Relaxed point defects in Mg4CN4 (Pnma)

Each is one defect in a periodic cell, named by the atoms that it adds and removes. Nearby atoms may have rearranged, and its site needn't be the most stable one. Unless it was free, the lattice is the bulk crystal's, which may come from another functional.

Li in place of one Mg atom (C12LiMg47N48, charge -1), relaxed in r2SCAN:
108
Lattice="0 -9.5164 0 -10.1438 0 0 0 0 -12.4549" pbc="T T T"
N -2.821 -8.723 -12.162
N -2.82 -5.549 -12.161
N -2.822 -2.381 -12.162
Mg -9.056 -8.726 -11.863
Mg -9.06 -5.565 -11.862
Mg -9.059 -2.371 -11.863
C -3.868 -8.717 -11.523
C -3.869 -5.542 -11.523
C -3.87 -2.376 -11.524
N -0.189 -7.138 -11.057
N -0.187 -3.967 -11.067
N -0.188 -0.798 -11.057
N -4.893 -8.712 -10.828
N -4.894 -5.537 -10.829
N -4.895 -2.372 -10.83
Mg -6.544 -7.141 -10.736
Mg -6.542 -3.967 -10.736
Mg -6.544 -0.793 -10.736
Mg -1.368 -8.726 -10.482
Mg -1.368 -5.552 -10.473
Mg -1.37 -2.382 -10.475
N -7.664 -8.726 -9.932
N -7.665 -5.555 -9.929
N -7.665 -2.383 -9.93
Mg -8.957 -7.148 -9.497
Mg -8.958 -3.969 -9.511
Mg -8.956 -0.79 -9.498
Mg -3.874 -7.145 -9.175
Mg -3.877 -3.968 -9.171
Mg -3.875 -0.791 -9.176
N -2.58 -8.725 -8.767
N -2.589 -5.557 -8.752
N -2.589 -2.378 -8.752
Mg -6.441 -8.726 -8.205
Mg -6.439 -5.556 -8.207
Mg -6.439 -2.379 -8.208
Mg -1.46 -7.152 -7.929
N -9.964 -5.533 -7.86
Mg -1.47 -3.966 -7.941
N -9.965 -2.373 -7.862
Mg -1.46 -0.779 -7.931
N -9.945 -8.71 -7.804
N -5.258 -7.14 -7.631
N -5.261 -3.966 -7.627
N -5.257 -0.796 -7.631
C -8.94 -5.543 -7.166
C -8.94 -2.377 -7.167
C -8.903 -8.717 -7.119
Mg -3.988 -8.726 -6.813
Mg -3.994 -5.568 -6.824
Mg -3.993 -2.366 -6.822
N -7.835 -8.725 -6.525
N -7.891 -5.555 -6.529
N -7.892 -2.381 -6.53
N -2.293 -7.15 -5.957
N -2.299 -0.784 -5.959
N -2.239 -3.966 -5.94
Mg -6.196 -7.153 -5.588
Mg -6.143 -3.966 -5.599
Mg -6.198 -0.779 -5.59
C -1.255 -7.087 -5.29
C -1.187 -3.98 -5.302
C -1.261 -0.874 -5.294
N -4.894 -8.725 -4.811
N -4.87 -5.548 -4.819
N -4.872 -2.384 -4.818
N -0.26 -7.031 -4.568
N -0.164 -3.993 -4.612
N -0.265 -0.954 -4.576
Li -8.579 -8.72 -4.541
Mg -8.671 -5.582 -4.518
Mg -8.671 -2.354 -4.52
Mg -3.717 -7.145 -4.235
Mg -3.684 -3.965 -4.246
Mg -3.718 -0.788 -4.232
N -7.519 -7.1 -3.698
N -7.54 -3.966 -3.73
N -7.52 -0.829 -3.701
Mg -6.336 -8.723 -3.304
Mg -6.255 -5.54 -3.271
Mg -6.258 -2.389 -3.27
Mg -1.164 -8.721 -2.995
Mg -1.178 -5.565 -2.981
Mg -1.18 -2.365 -2.982
N -2.481 -7.142 -2.517
N -2.466 -3.965 -2.524
N -2.48 -0.786 -2.516
Mg -8.772 -7.158 -2.046
Mg -8.763 -3.967 -2.017
Mg -8.77 -0.778 -2.047
Mg -3.605 -8.723 -1.715
Mg -3.591 -5.557 -1.713
Mg -3.592 -2.375 -1.714
N -5.236 -7.135 -1.564
N -5.246 -3.977 -1.62
N -5.236 -0.817 -1.565
N -9.956 -8.726 -1.407
N -9.942 -5.555 -1.419
N -9.943 -2.378 -1.419
C -6.278 -7.14 -0.902
C -6.271 -3.973 -0.927
C -6.278 -0.805 -0.902
Mg -1.064 -7.144 -0.641
Mg -1.061 -3.966 -0.643
Mg -1.064 -0.789 -0.639
N -7.34 -7.143 -0.28
N -7.32 -3.968 -0.288
N -7.339 -0.791 -0.28

Li in place of one Mg atom (C12LiMg47N48, charge +1), relaxed in r2SCAN:
108
Lattice="0 -9.5164 0 -10.1438 0 0 0 0 -12.4549" pbc="T T T"
N -2.804 -8.723 -12.164
N -2.822 -2.378 -12.151
N -2.823 -5.549 -12.15
Mg -9.04 -8.719 -11.826
Mg -9.045 -5.555 -11.832
Mg -9.043 -2.367 -11.832
C -3.853 -8.719 -11.523
C -3.871 -5.543 -11.508
C -3.869 -2.376 -11.508
N -0.206 -7.128 -11.042
N -0.195 -3.963 -11.041
N -0.204 -0.797 -11.041
N -4.871 -8.715 -10.821
N -4.891 -5.539 -10.806
N -4.89 -2.374 -10.807
Mg -6.539 -7.167 -10.731
Mg -6.537 -3.961 -10.743
Mg -6.538 -0.755 -10.73
Mg -1.383 -8.723 -10.459
Mg -1.387 -5.551 -10.454
Mg -1.386 -2.381 -10.454
N -7.718 -8.72 -10.037
N -7.678 -5.554 -9.933
N -7.676 -2.371 -9.932
Mg -8.96 -7.167 -9.481
Mg -8.967 -3.962 -9.48
Mg -8.958 -0.759 -9.48
Mg -3.9 -7.148 -9.18
Mg -3.892 -3.966 -9.182
Mg -3.899 -0.787 -9.179
N -2.592 -8.725 -8.73
N -2.599 -5.552 -8.727
N -2.596 -2.381 -8.728
Li -6.485 -8.725 -8.225
Mg -6.466 -5.579 -8.216
Mg -6.465 -2.349 -8.215
N -9.91 -8.722 -7.858
Mg -1.455 -7.144 -7.921
Mg -1.459 -3.966 -7.923
Mg -1.454 -0.787 -7.921
N -9.965 -5.542 -7.837
N -9.963 -2.385 -7.838
N -5.234 -7.113 -7.606
N -5.271 -3.965 -7.624
N -5.233 -0.816 -7.604
C -8.887 -8.721 -7.147
C -8.937 -5.547 -7.149
C -8.937 -2.38 -7.149
Mg -4.018 -8.721 -6.848
Mg -3.941 -5.551 -6.813
Mg -3.94 -2.377 -6.813
N -7.862 -8.722 -6.478
N -7.884 -5.552 -6.515
N -7.884 -2.377 -6.514
N -2.25 -7.125 -5.926
N -2.266 -3.965 -5.93
N -2.25 -0.804 -5.926
Mg -6.193 -7.162 -5.654
Mg -6.194 -0.763 -5.654
Mg -6.174 -3.962 -5.613
C -1.202 -7.133 -5.284
C -1.214 -3.967 -5.292
C -1.202 -0.801 -5.285
N -4.882 -8.723 -4.826
N -4.875 -5.547 -4.823
N -4.875 -2.381 -4.823
N -0.18 -7.139 -4.586
N -0.188 -3.969 -4.601
N -0.18 -0.799 -4.587
Mg -8.681 -8.723 -4.512
Mg -8.675 -5.554 -4.515
Mg -8.676 -2.375 -4.515
Mg -3.692 -7.14 -4.232
Mg -3.687 -3.964 -4.219
Mg -3.691 -0.79 -4.231
N -7.546 -7.138 -3.706
N -7.542 -3.964 -3.711
N -7.546 -0.791 -3.705
Mg -6.255 -8.722 -3.26
Mg -6.255 -5.559 -3.267
Mg -6.254 -2.369 -3.267
Mg -1.182 -8.723 -2.953
Mg -1.184 -5.553 -2.95
Mg -1.185 -2.377 -2.951
N -2.472 -7.137 -2.509
N -2.473 -3.965 -2.503
N -2.471 -0.792 -2.509
Mg -8.757 -7.138 -1.98
Mg -8.757 -3.965 -1.981
Mg -8.756 -0.791 -1.98
Mg -3.605 -8.724 -1.7
Mg -3.604 -5.555 -1.693
Mg -3.604 -2.376 -1.694
N -5.246 -7.144 -1.632
N -5.255 -3.971 -1.62
N -5.246 -0.799 -1.631
N -9.948 -8.722 -1.389
N -9.95 -5.551 -1.393
N -9.95 -2.376 -1.393
C -6.27 -7.128 -0.934
C -6.278 -3.968 -0.923
C -6.27 -0.808 -0.934
Mg -1.095 -7.14 -0.598
Mg -1.088 -3.964 -0.601
Mg -1.094 -0.789 -0.597
N -7.318 -7.111 -0.295
N -7.327 -3.963 -0.283
N -7.317 -0.816 -0.294

Li in place of one Mg atom (C12LiMg47N48, atomic moments summing to 0.7 μB), relaxed in r2SCAN:
108
Lattice="0 -9.5164 0 -10.1438 0 0 0 0 -12.4549" pbc="T T T"
N -2.812 -8.723 -12.162
N -2.812 -5.548 -12.161
N -2.813 -2.381 -12.163
Mg -9.059 -8.727 -11.85
Mg -9.066 -5.567 -11.846
Mg -9.067 -2.371 -11.845
C -3.86 -8.714 -11.522
C -3.861 -5.539 -11.522
C -3.862 -2.372 -11.524
N -0.187 -3.967 -11.06
N -0.185 -7.142 -11.05
N -0.187 -0.791 -11.05
N -4.885 -8.707 -10.827
N -4.885 -5.532 -10.827
N -4.887 -2.365 -10.83
Mg -6.54 -7.143 -10.745
Mg -6.538 -3.969 -10.743
Mg -6.539 -0.794 -10.745
Mg -1.365 -8.724 -10.469
Mg -1.362 -5.554 -10.465
Mg -1.363 -2.378 -10.468
N -7.661 -8.73 -9.939
N -7.66 -5.559 -9.935
N -7.659 -2.385 -9.934
Mg -8.947 -7.152 -9.495
Mg -8.95 -3.973 -9.511
Mg -8.948 -0.794 -9.498
Mg -3.866 -7.143 -9.183
Mg -3.871 -3.965 -9.18
Mg -3.869 -0.795 -9.184
N -2.58 -8.727 -8.752
N -2.584 -5.553 -8.741
N -2.581 -2.379 -8.743
Mg -6.438 -8.723 -8.224
Mg -6.435 -5.558 -8.224
Mg -6.432 -2.38 -8.223
Mg -1.454 -7.147 -7.927
Mg -1.461 -3.961 -7.936
Mg -1.453 -0.776 -7.926
N -9.931 -8.682 -7.79
N -9.947 -5.504 -7.846
N -9.948 -2.344 -7.848
N -5.251 -7.14 -7.633
N -5.255 -3.969 -7.629
N -5.256 -0.791 -7.634
C -8.922 -5.527 -7.155
C -8.924 -2.361 -7.157
C -8.889 -8.701 -7.111
Mg -3.971 -8.726 -6.825
Mg -3.975 -5.567 -6.842
Mg -3.978 -2.364 -6.843
N -7.819 -8.723 -6.514
N -7.872 -5.552 -6.515
N -7.874 -2.382 -6.516
N -2.302 -0.78 -5.952
N -2.29 -7.145 -5.947
N -2.243 -3.958 -5.93
Mg -6.208 -7.154 -5.632
Mg -6.158 -3.967 -5.635
Mg -6.212 -0.78 -5.632
C -1.248 -7.104 -5.284
C -1.187 -3.991 -5.3
C -1.262 -0.884 -5.292
N -4.909 -8.723 -4.814
N -4.879 -5.547 -4.825
N -4.88 -2.382 -4.822
Li -8.649 -8.714 -4.576
N -0.247 -7.066 -4.567
N -0.157 -4.018 -4.619
N -0.263 -0.978 -4.579
Mg -8.711 -5.585 -4.537
Mg -8.711 -2.365 -4.538
Mg -3.703 -7.142 -4.235
Mg -3.674 -3.964 -4.243
Mg -3.702 -0.785 -4.234
N -7.524 -7.096 -3.696
N -7.541 -3.965 -3.717
N -7.532 -0.833 -3.702
Mg -6.289 -8.725 -3.281
Mg -6.213 -5.536 -3.248
Mg -6.216 -2.39 -3.248
Mg -1.173 -8.713 -2.982
Mg -1.181 -5.564 -2.972
Mg -1.187 -2.362 -2.965
N -2.487 -7.137 -2.516
N -2.469 -3.964 -2.527
N -2.483 -0.781 -2.517
Mg -8.792 -7.156 -2.015
Mg -8.779 -3.965 -1.987
Mg -8.795 -0.776 -2.017
Mg -3.597 -8.721 -1.705
Mg -3.586 -5.553 -1.703
Mg -3.584 -2.374 -1.704
N -5.25 -7.141 -1.602
N -5.254 -3.981 -1.642
N -5.252 -0.823 -1.607
N -9.963 -8.724 -1.4
N -9.944 -5.553 -1.414
N -9.946 -2.378 -1.413
C -6.283 -7.142 -0.92
C -6.273 -3.974 -0.938
C -6.284 -0.808 -0.923
Mg -1.076 -7.139 -0.62
Mg -1.071 -3.966 -0.626
Mg -1.076 -0.788 -0.618
N -7.339 -7.142 -0.291
N -7.319 -3.966 -0.296
N -7.338 -0.792 -0.292
